Relaxed structures from a DFT study of one added water molecule (whole or as two hydroxyls) in amorphous In-Ga-Zn oxide (In:Ga:Zn = 4:2:3)

They can include metastable forms and reference structures, such as a clean host or a free molecule. Learned potentials proposed many of the starting structures, and made any amorphous part.

A periodic cell (Ga16H2In32O97Zn24), relaxed in r2SCAN:
171
Lattice="12.9333 0 0 0 12.9333 0 0 0 12.9333" pbc="T T T"
In 5.147 7.783 0.014
Zn 3.635 1.957 0.092
Zn 2.894 4.788 0.248
O 2.057 0.752 0.51
Ga 11.301 8.246 0.453
Zn 10.004 1.179 0.577
O 0.184 8.634 0.628
Zn 8.829 10.59 0.616
O 5.216 0.897 0.669
Ga 6.918 1.525 0.848
O 1.355 5.798 0.758
In 11.635 11.472 0.981
O 7.013 3.316 1.061
O 9.665 12.321 1.249
O 8.853 5.677 1.307
Zn 5.459 4.424 1.395
Zn 1.811 7.583 1.388
O 6.535 8.286 1.429
O 3.727 3.465 1.494
In 3.418 10.27 1.465
O 0.195 2.597 1.557
O 3.653 8.171 1.636
O 11.726 5.01 1.822
O 9.851 2.565 2.005
O 10.535 7.783 2.053
Zn 1.077 0.883 2.207
Ga 11.573 3.184 2.231
Zn 7.518 6.878 2.269
Zn 5.239 12.818 2.272
Ga 10.34 6.036 2.44
O 8.211 10.468 2.44
O 5.213 10.885 2.355
O 12.534 12.68 2.4
O 7.214 0.653 2.489
Zn 0.586 5.391 2.523
In 8.211 3.94 2.655
O 6.54 5.322 2.816
Ga 6.614 9.523 2.768
O 11.371 10.248 2.76
Zn 0.17 9.096 2.867
O 1.911 10.193 2.898
Ga 8.427 12.268 2.961
O 0.928 7.245 3.175
In 3.173 3.357 3.503
O 1.955 1.649 3.736
Zn 4.072 7.992 3.709
O 7.959 8.125 3.709
In 9.827 9.058 3.668
O 9.588 5.244 3.927
O 3.774 6.023 3.94
O 11.665 2.792 4.021
O 1.383 4.391 3.975
O 9.861 12.76 4.03
O 4.794 0.266 4.134
O 5.125 3.253 4.097
In 12.03 11.771 4.22
Zn 6.266 1.644 4.312
O 8.041 2.754 4.407
O 5.608 9.198 4.358
In 9.94 1.841 4.475
Zn 0.494 2.704 4.668
In 5.521 5.169 4.659
O 7.461 11.892 4.688
O 10.905 7.499 4.818
O 12.809 9.735 4.806
In 1.925 6.335 4.951
In 1.899 10.188 5.046
In 5.499 11.302 4.994
In 2.871 0.429 5.222
O 1.004 12.262 5.193
O 2.939 8.307 5.318
Zn 7.026 8.107 5.437
Ga 10.237 5.938 5.564
O 9.581 9.818 5.611
O 3.52 11.358 5.656
O 6.575 6.308 5.887
Ga 12.139 8.411 5.859
O 3.286 2.304 6.044
In 9.23 11.809 5.971
O 11.299 12.357 6.115
O 0.521 7.207 6.222
O 6.318 1.813 6.315
Zn 7.944 2.972 6.432
O 11.488 4.87 6.391
O 0.133 2 6.504
O 9.753 2.133 6.575
O 1.966 4.924 6.721
Ga 4.793 2.606 7.07
Zn 1.704 2.976 7.114
O 9.338 6.612 7.093
In 0.145 12.822 7.1
O 7.257 8.856 7.215
O 4.757 4.463 7.261
Zn 2.814 8.362 7.289
O 1.633 10.011 7.304
O 5.574 11.463 7.26
Zn 6.459 0.248 7.528
In 11.455 3.055 7.482
In 9.463 8.815 7.535
O 11.614 8.896 7.527
O 2.262 0.213 7.61
Zn 6.436 5.59 7.642
In 0.123 5.786 7.641
O 8.307 12.673 7.617
In 3.276 11.312 7.848
O 7.558 4.052 7.911
Ga 5.959 9.818 8.05
Ga 3.247 5.095 8.148
Zn 9.46 1.068 8.306
O 2.376 6.866 8.387
O 4.149 9.429 8.402
O 4.983 1.34 8.504
H 8.967 11.372 8.496
O 9.633 10.66 8.592
O 0.085 3.934 8.674
Ga 9.869 5.821 8.699
O 2.671 3.152 8.797
In 0.117 9.77 8.774
O 12.755 11.822 8.904
O 10.031 3.918 8.976
O 11.562 6.386 8.982
O 11.193 1.475 9.121
O 5.845 6.547 9.177
In 2.868 1.145 9.426
Ga 8.078 3.754 9.671
O 9.295 8.221 9.654
O 8.176 1.743 9.761
O 6.468 9.685 9.8
O 8.538 5.695 10.027
In 7.334 7.725 9.961
O 3.118 11.739 10.004
O 3.322 5.304 10.078
O 1.643 8.997 10.226
In 1.413 4.172 10.309
Ga 2.378 7.134 10.263
In 5.864 1.602 10.416
Zn 11.996 7.34 10.516
In 11.967 12.88 10.518
In 10.969 3.012 10.639
O 6.394 3.636 10.607
O 11.937 9.277 10.555
In 9.912 10.042 10.648
O 1.023 0.984 10.699
In 3.633 9.785 10.705
O 0.817 6.292 10.849
O 6.738 12.551 10.79
In 5.3 5.428 10.87
O 9.956 12.22 10.864
Ga 8.461 0.298 10.998
O 3.986 1.285 11.182
O 3.847 7.749 11.253
Ga 6.514 10.768 11.309
O 12.536 3.92 11.595
O 9.192 3.765 11.668
In 2.023 12.367 11.828
O 6.936 6.846 11.868
Zn 0.578 9.683 11.884
O 8.139 10.205 11.866
O 2.253 3.355 12.043
O 11.402 1.448 12.108
In 8.877 5.877 12.146
O 12.85 11.645 12.139
H 8.726 3.094 12.212
O 10.995 6.756 12.249
O 5.127 10.017 12.245
O 8.268 1.294 12.544
In 0.549 2.172 12.514
Zn 12.719 5.599 12.563
O 2.446 10.463 12.568
O 4.687 5.603 12.905
O 10.565 9.846 12.878

A periodic cell (Ga16H2In32O97Zn24), relaxed in HSE06:
171
Lattice="12.9333 0 0 0 12.9333 0 0 0 12.9333" pbc="T T T"
Zn 3.635 1.94 0.083
Zn 2.9 4.786 0.225
O 2.048 0.751 0.495
Ga 11.294 8.242 0.465
Zn 9.999 1.182 0.571
O 0.176 8.629 0.633
Zn 8.842 10.618 0.613
O 5.216 0.905 0.689
O 1.353 5.784 0.757
Ga 6.918 1.516 0.851
In 11.636 11.449 1.007
O 7.023 3.303 1.067
O 8.854 5.678 1.303
O 9.699 12.325 1.262
Zn 5.474 4.425 1.358
Zn 1.8 7.57 1.381
O 6.498 8.27 1.433
O 0.16 2.555 1.54
O 3.735 3.476 1.481
In 3.378 10.256 1.485
O 3.638 8.175 1.614
O 11.728 5 1.854
O 9.848 2.58 1.992
O 10.537 7.772 2.062
Zn 1.071 0.875 2.199
Ga 11.565 3.179 2.235
Zn 7.514 6.883 2.266
O 5.188 10.876 2.276
Zn 5.254 12.798 2.276
Ga 10.337 6.028 2.437
O 8.178 10.489 2.42
O 12.584 12.605 2.419
O 7.214 0.644 2.489
Zn 0.588 5.397 2.529
In 8.218 3.936 2.647
Ga 6.585 9.546 2.731
O 6.548 5.309 2.803
O 11.365 10.229 2.794
Zn 0.178 9.086 2.902
O 1.923 10.174 2.942
Ga 8.418 12.265 2.981
O 0.942 7.237 3.184
In 3.16 3.344 3.465
O 1.966 1.64 3.732
Zn 4.049 8.018 3.711
O 7.957 8.139 3.696
In 9.825 9.041 3.683
O 9.584 5.253 3.928
O 3.766 6.056 3.941
O 11.664 2.754 4.013
O 1.401 4.384 3.973
O 9.85 12.773 4.041
O 4.802 0.244 4.144
O 5.084 3.264 4.123
In 12.051 11.749 4.237
Zn 6.249 1.659 4.321
O 5.596 9.238 4.329
O 8.05 2.758 4.396
In 9.936 1.84 4.49
In 5.504 5.184 4.615
Zn 0.494 2.697 4.668
O 7.464 11.877 4.7
O 10.91 7.503 4.829
O 12.83 9.734 4.833
In 1.934 6.337 4.962
In 5.51 11.307 5.034
In 1.911 10.191 5.084
In 2.88 0.42 5.217
O 1.022 12.262 5.218
O 2.935 8.313 5.342
Zn 7.002 8.113 5.412
Ga 10.241 5.941 5.562
O 9.601 9.823 5.612
O 3.527 11.367 5.685
O 6.497 6.327 5.872
Ga 12.144 8.408 5.871
In 9.246 11.805 5.962
O 3.283 2.26 6.078
O 11.316 12.352 6.103
O 0.509 7.18 6.213
O 6.323 1.823 6.321
Zn 7.948 2.976 6.43
O 11.472 4.859 6.395
O 0.134 2.003 6.512
O 9.763 2.143 6.576
O 1.968 4.924 6.729
Ga 4.79 2.592 7.079
Zn 1.712 2.968 7.132
O 9.344 6.617 7.087
In 0.151 12.83 7.103
O 7.261 8.882 7.171
O 4.749 4.436 7.308
Zn 2.842 8.38 7.317
O 1.644 10.016 7.335
O 5.588 11.466 7.262
Zn 6.481 0.247 7.528
In 11.46 3.053 7.493
In 9.46 8.818 7.53
O 11.618 8.899 7.531
Zn 6.414 5.588 7.626
In 0.11 5.771 7.624
O 8.334 12.672 7.599
O 2.251 0.205 7.663
O 7.589 4.087 7.895
In 3.272 11.324 7.876
Ga 5.98 9.824 8.048
Ga 3.238 5.089 8.159
Zn 9.467 1.076 8.307
O 2.403 6.869 8.39
O 4.169 9.466 8.432
O 4.994 1.332 8.505
H 8.984 11.376 8.472
O 9.628 10.652 8.586
O 0.088 3.944 8.665
Ga 9.873 5.814 8.686
O 2.651 3.141 8.824
In 0.103 9.788 8.776
O 12.73 11.831 8.897
O 10.038 3.916 8.983
O 11.563 6.384 8.962
O 11.199 1.489 9.127
O 5.874 6.547 9.188
In 2.867 1.146 9.457
O 9.297 8.228 9.643
Ga 8.083 3.77 9.654
O 8.177 1.754 9.759
O 6.558 9.685 9.765
O 8.566 5.694 10.035
In 7.354 7.716 9.973
O 3.098 11.744 10.039
O 3.321 5.301 10.081
O 1.622 9.002 10.23
In 1.404 4.176 10.304
Ga 2.369 7.135 10.257
In 5.879 1.619 10.392
Zn 11.966 7.342 10.501
O 11.918 9.283 10.545
In 11.96 12.885 10.518
In 10.957 3.007 10.646
O 6.407 3.648 10.587
In 9.903 10.052 10.634
O 1.017 0.969 10.716
In 3.598 9.791 10.725
In 5.302 5.423 10.85
O 0.812 6.29 10.835
O 9.954 12.232 10.83
O 6.737 12.561 10.766
Ga 8.454 0.298 10.991
O 4.02 1.337 11.166
O 3.815 7.758 11.261
Ga 6.529 10.768 11.266
O 12.528 3.913 11.579
O 9.202 3.769 11.685
In 1.976 12.349 11.843
O 6.959 6.852 11.868
Zn 0.55 9.675 11.885
O 8.156 10.255 11.857
O 2.228 3.358 12.034
O 11.399 1.449 12.094
In 8.882 5.87 12.148
O 12.83 11.638 12.149
H 8.726 3.106 12.22
O 5.147 9.991 12.171
O 10.994 6.758 12.254
O 8.26 1.275 12.544
In 0.543 2.174 12.503
Zn 12.732 5.598 12.539
O 2.445 10.47 12.587
O 4.7 5.606 12.874
In 5.14 7.792 12.925
O 10.571 9.843 12.893

A periodic cell (Ga16H2In32O97Zn24), relaxed in r2SCAN:
171
Lattice="12.9333 0 0 0 12.9333 0 0 0 12.9333" pbc="T T T"
O 4.686 5.608 0.002
In 5.181 7.768 0.041
Zn 3.629 1.959 0.124
Zn 2.898 4.78 0.268
O 2.049 0.755 0.529
Zn 9.923 1.242 0.545
Ga 11.327 8.237 0.479
O 5.189 0.891 0.71
O 0.205 8.647 0.673
Zn 8.836 10.624 0.665
O 1.367 5.801 0.774
Ga 6.894 1.533 0.855
In 11.653 11.508 1.006
O 6.983 3.31 1.11
O 8.859 5.667 1.321
O 9.695 12.347 1.28
Zn 5.46 4.445 1.424
Zn 1.845 7.576 1.411
O 3.732 3.474 1.528
O 6.567 8.301 1.451
In 3.472 10.266 1.467
O 0.211 2.603 1.57
O 3.687 8.166 1.662
O 11.744 5.001 1.813
O 9.852 2.568 2.039
O 10.558 7.777 2.076
Zn 1.101 0.907 2.238
Ga 11.583 3.176 2.238
Zn 7.542 6.882 2.28
Zn 5.255 12.828 2.318
Ga 10.352 6.024 2.426
O 5.246 10.892 2.392
O 12.579 12.678 2.431
O 7.219 0.687 2.519
Zn 0.593 5.397 2.54
O 8.236 10.492 2.491
In 8.209 3.942 2.663
Ga 6.643 9.53 2.8
O 11.385 10.261 2.778
O 6.55 5.336 2.852
Zn 0.21 9.115 2.861
O 1.963 10.197 2.908
Ga 8.458 12.315 2.943
O 0.954 7.247 3.194
In 3.197 3.385 3.534
Zn 4.105 7.99 3.724
O 7.983 8.123 3.734
In 9.851 9.06 3.684
O 1.979 1.672 3.767
O 9.63 5.244 3.932
O 11.688 2.799 4.032
O 1.396 4.405 3.995
O 3.808 6.017 3.967
O 9.879 12.81 4.037
O 4.813 0.271 4.178
O 5.132 3.249 4.183
In 12.055 11.772 4.236
Zn 6.298 1.645 4.366
O 5.64 9.205 4.393
In 9.938 1.896 4.483
O 8.042 2.804 4.46
Zn 0.511 2.724 4.696
In 5.555 5.17 4.71
O 7.462 11.956 4.7
O 10.939 7.528 4.848
O 12.854 9.743 4.801
In 1.956 6.339 4.963
In 5.523 11.306 5.03
In 1.939 10.194 5.053
In 2.89 0.432 5.234
O 1.028 12.265 5.21
O 2.971 8.314 5.33
Zn 7.046 8.098 5.466
Ga 10.298 5.936 5.551
O 9.579 9.845 5.624
O 3.544 11.367 5.694
Ga 12.193 8.429 5.867
In 9.218 11.853 5.909
O 6.581 6.314 5.958
O 3.305 2.263 6.12
O 11.307 12.312 6.137
O 0.568 7.228 6.245
O 6.375 1.784 6.385
O 11.545 4.874 6.388
O 0.154 1.992 6.525
Zn 7.965 2.997 6.51
O 9.773 2.13 6.593
O 2.021 4.927 6.725
Ga 4.827 2.576 7.112
O 9.373 6.604 7.067
In 0.155 12.811 7.107
Zn 1.72 2.987 7.15
O 7.313 8.903 7.226
O 4.798 4.433 7.301
Zn 2.839 8.352 7.298
O 1.652 10.014 7.331
O 5.614 11.454 7.296
In 11.497 3.058 7.51
In 9.509 8.777 7.49
O 11.646 8.957 7.518
Zn 6.518 0.22 7.616
O 2.223 0.174 7.678
Zn 6.476 5.551 7.711
In 0.167 5.804 7.658
O 8.396 12.608 7.687
In 3.309 11.304 7.872
O 7.606 4.033 8.034
Ga 5.983 9.8 8.087
Ga 3.282 5.086 8.169
Zn 9.447 1.155 8.334
O 2.387 6.862 8.406
O 4.169 9.412 8.4
H 10.816 11.226 8.373
H 9.211 11.577 8.364
O 4.988 1.303 8.541
O 9.913 10.831 8.499
O 0.154 3.954 8.656
Ga 9.909 5.762 8.651
O 2.703 3.144 8.831
In 0.18 9.723 8.817
O 12.493 11.745 8.845
O 10.106 3.919 8.931
O 11.568 6.458 8.942
O 11.197 1.491 9.171
O 5.847 6.556 9.202
In 2.879 1.14 9.445
O 9.233 8.482 9.591
O 8.143 1.697 9.771
Ga 8.111 3.741 9.833
O 6.423 9.644 9.857
O 8.596 5.84 9.977
In 7.371 7.706 9.992
O 3.114 11.697 10.02
O 3.334 5.302 10.098
In 1.431 4.163 10.33
Ga 2.399 7.115 10.286
O 1.664 8.982 10.26
In 5.853 1.589 10.459
Zn 12.013 7.298 10.543
O 6.348 3.625 10.634
O 11.961 9.254 10.589
In 11.974 12.903 10.551
O 1.026 0.948 10.701
In 10.912 3.033 10.71
In 3.662 9.765 10.728
O 6.701 12.503 10.716
In 9.962 10.046 10.778
O 9.952 12.194 10.832
In 5.309 5.434 10.897
O 0.833 6.277 10.864
Ga 8.424 0.244 10.988
O 3.969 1.221 11.22
O 3.86 7.741 11.284
Ga 6.504 10.757 11.342
O 9.149 3.772 11.519
O 12.557 3.902 11.599
O 6.957 6.808 11.892
Zn 0.601 9.685 11.926
O 8.142 10.25 11.915
In 2.066 12.37 11.852
O 11.403 1.432 12.148
O 2.27 3.336 12.065
In 8.894 5.744 12.141
O 12.856 11.643 12.15
O 11.034 6.756 12.273
O 5.128 10.012 12.305
In 0.548 2.159 12.526
O 8.189 1.09 12.586
Zn 12.724 5.573 12.591
O 2.459 10.461 12.59
O 10.576 9.847 12.925

A periodic cell (Ga16H2In32O97Zn24), relaxed in HSE06:
171
Lattice="12.9333 0 0 0 12.9333 0 0 0 12.9333" pbc="T T T"
In 5.174 7.779 0.018
O 10.576 9.842 0
Zn 3.632 1.939 0.11
Zn 2.906 4.779 0.243
O 2.04 0.752 0.509
Zn 9.924 1.238 0.545
Ga 11.318 8.233 0.491
O 5.188 0.893 0.731
O 0.194 8.643 0.683
Zn 8.842 10.65 0.663
O 1.368 5.787 0.776
Ga 6.893 1.515 0.859
In 11.649 11.48 1.034
O 6.99 3.29 1.117
O 8.862 5.664 1.313
O 9.723 12.347 1.298
Zn 5.475 4.442 1.384
Zn 1.836 7.562 1.407
O 3.74 3.483 1.51
O 6.532 8.283 1.456
In 3.431 10.252 1.489
O 0.174 2.56 1.553
O 3.672 8.168 1.641
O 11.747 4.993 1.844
O 9.85 2.58 2.03
O 10.551 7.768 2.083
Zn 1.092 0.895 2.225
Ga 11.576 3.173 2.245
Zn 7.539 6.884 2.277
O 5.222 10.877 2.32
Zn 5.27 12.802 2.321
Ga 10.348 6.016 2.422
O 12.626 12.603 2.448
O 7.217 0.673 2.523
Zn 0.597 5.403 2.549
O 8.207 10.505 2.475
In 8.215 3.936 2.652
O 6.557 5.321 2.835
Ga 6.617 9.546 2.769
O 11.378 10.241 2.812
Zn 0.219 9.104 2.895
O 1.975 10.179 2.954
Ga 8.45 12.309 2.966
O 0.97 7.239 3.204
In 3.184 3.369 3.492
Zn 4.082 8.017 3.728
O 7.978 8.134 3.723
In 9.846 9.044 3.698
O 1.988 1.662 3.757
O 9.625 5.253 3.932
O 11.686 2.766 4.026
O 1.416 4.396 3.993
O 3.804 6.051 3.971
O 9.866 12.824 4.05
O 4.822 0.247 4.186
O 5.09 3.259 4.201
In 12.078 11.75 4.254
Zn 6.281 1.661 4.369
O 8.048 2.808 4.446
O 5.629 9.24 4.37
In 9.933 1.898 4.495
Zn 0.511 2.715 4.694
In 5.54 5.181 4.664
O 7.468 11.932 4.712
O 12.875 9.743 4.829
O 10.945 7.533 4.854
In 1.967 6.339 4.975
In 1.951 10.196 5.093
In 5.534 11.309 5.071
In 2.9 0.423 5.219
O 1.047 12.265 5.235
Zn 7.024 8.097 5.448
O 2.968 8.32 5.358
Ga 10.3 5.942 5.548
O 9.601 9.847 5.627
O 3.55 11.376 5.727
O 6.526 6.317 5.938
Ga 12.197 8.425 5.878
In 9.235 11.846 5.904
O 3.296 2.217 6.149
O 11.326 12.313 6.123
O 0.556 7.202 6.234
O 6.376 1.797 6.384
O 11.528 4.868 6.391
O 0.152 1.997 6.533
Zn 7.967 3.002 6.507
O 9.781 2.147 6.593
O 2.02 4.925 6.733
Ga 4.819 2.563 7.116
O 9.382 6.615 7.063
In 0.161 12.821 7.113
Zn 1.726 2.976 7.168
O 7.315 8.92 7.189
O 4.787 4.409 7.341
Zn 2.866 8.37 7.329
O 5.629 11.457 7.296
O 1.662 10.018 7.363
In 11.5 3.061 7.517
In 9.508 8.782 7.488
O 11.649 8.957 7.523
Zn 6.534 0.222 7.607
In 0.156 5.79 7.641
O 2.204 0.166 7.742
Zn 6.456 5.547 7.695
O 8.418 12.619 7.663
In 3.3 11.32 7.903
O 7.636 4.065 8.023
Ga 6.002 9.808 8.084
Ga 3.272 5.077 8.178
Zn 9.452 1.165 8.334
O 2.41 6.864 8.407
O 4.185 9.453 8.434
H 10.815 11.232 8.376
H 9.221 11.581 8.352
O 4.995 1.296 8.536
O 9.914 10.84 8.49
Ga 9.918 5.761 8.638
O 0.154 3.964 8.65
In 0.165 9.741 8.82
O 12.48 11.757 8.843
O 2.682 3.134 8.856
O 10.118 3.924 8.934
O 11.575 6.456 8.927
O 11.2 1.503 9.178
O 5.876 6.562 9.208
In 2.881 1.144 9.482
O 9.243 8.495 9.582
O 8.144 1.704 9.774
Ga 8.123 3.764 9.822
O 6.517 9.649 9.819
O 8.626 5.854 9.98
In 7.396 7.701 9.996
O 3.334 5.301 10.1
O 3.095 11.706 10.063
In 1.421 4.17 10.325
Ga 2.394 7.114 10.279
O 1.643 8.988 10.26
In 5.879 1.615 10.422
Zn 11.995 7.299 10.532
O 6.365 3.646 10.614
O 11.946 9.258 10.582
In 11.961 12.909 10.55
O 1.016 0.934 10.721
In 10.906 3.033 10.71
O 6.703 12.513 10.701
In 3.624 9.774 10.751
In 9.956 10.052 10.779
O 9.949 12.197 10.813
In 5.315 5.436 10.875
O 0.832 6.276 10.855
Ga 8.42 0.242 10.988
O 4.018 1.291 11.2
O 3.832 7.751 11.288
Ga 6.517 10.757 11.3
O 9.153 3.786 11.506
O 12.549 3.898 11.586
O 6.976 6.815 11.885
Zn 0.574 9.67 11.929
O 8.153 10.29 11.91
In 2.001 12.344 11.869
O 11.398 1.437 12.132
O 2.243 3.341 12.054
In 8.893 5.741 12.138
O 5.145 9.987 12.233
O 12.83 11.634 12.161
O 11.038 6.757 12.279
In 0.541 2.164 12.514
O 8.188 1.067 12.594
Zn 12.737 5.573 12.573
O 2.452 10.461 12.613
O 4.699 5.613 12.903
